Relaxed surfaces of V2O5 (Pmmn)

Miller indices refer to the conventional cell with roughly a = 11.6 Å, b = 3.6 Å, c = 4.3 Å. A slab's termination, or an adsorbate's site, needn't be the most stable one. Unless it was free, the lattice is the bulk crystal's, which may come from another functional.

A (001) slab with H added as an adsorbate (HO40V16, net moment 1 μB), relaxed in r2SCAN+U with the first 20 atoms held:
57
Lattice="7.0977 0 0 0 11.5025 0 0 0 23.0757" pbc="T T F"
O 0.879 6.874 6.01
O 4.429 6.874 6.01
O 0.879 10.384 6.01
O 4.428 10.384 6.01
V 0.88 6.902 7.569
V 4.429 6.902 7.57
V 0.879 10.356 7.57
V 4.428 10.356 7.57
O 0.879 8.629 7.997
O 4.427 8.629 7.997
O 0.88 0.832 8.118
O 4.429 0.832 8.118
O 2.654 2.877 8.078
O 6.203 2.878 8.08
O 0.879 4.923 8.117
O 4.428 4.923 8.117
O 2.654 6.497 8.053
O 6.203 6.498 8.054
O 2.654 10.76 8.053
O 6.203 10.76 8.054
V 2.656 1.172 8.621
V 6.205 1.173 8.622
V 2.654 4.575 8.618
V 6.2 4.575 8.62
O 2.66 1.215 10.193
O 6.202 1.222 10.194
O 2.662 4.54 10.193
O 6.195 4.533 10.195
O 0.873 10.276 10.287
O 0.838 6.97 10.384
O 4.445 6.992 10.404
O 4.437 10.295 10.414
V 0.872 6.818 11.945
V 0.892 10.45 11.857
V 4.435 6.945 11.976
V 4.443 10.359 11.987
O 0.883 0.815 12.479
O 4.442 0.788 12.532
O 0.887 4.961 12.454
O 2.649 6.556 12.468
O 6.235 6.618 12.488
O 4.388 8.61 12.534
O 2.691 10.69 12.527
O 6.184 10.655 12.51
O 2.693 2.876 12.559
O 6.19 2.873 12.607
O 4.454 5.019 12.553
O 1.057 8.595 12.619
V 2.663 1.138 13.015
V 6.212 1.123 13.027
V 2.681 4.58 12.991
V 6.212 4.579 13.01
H 1.818 8.621 13.219
O 2.631 1.137 14.575
O 6.242 1.092 14.587
O 2.629 4.609 14.552
O 6.264 4.632 14.57
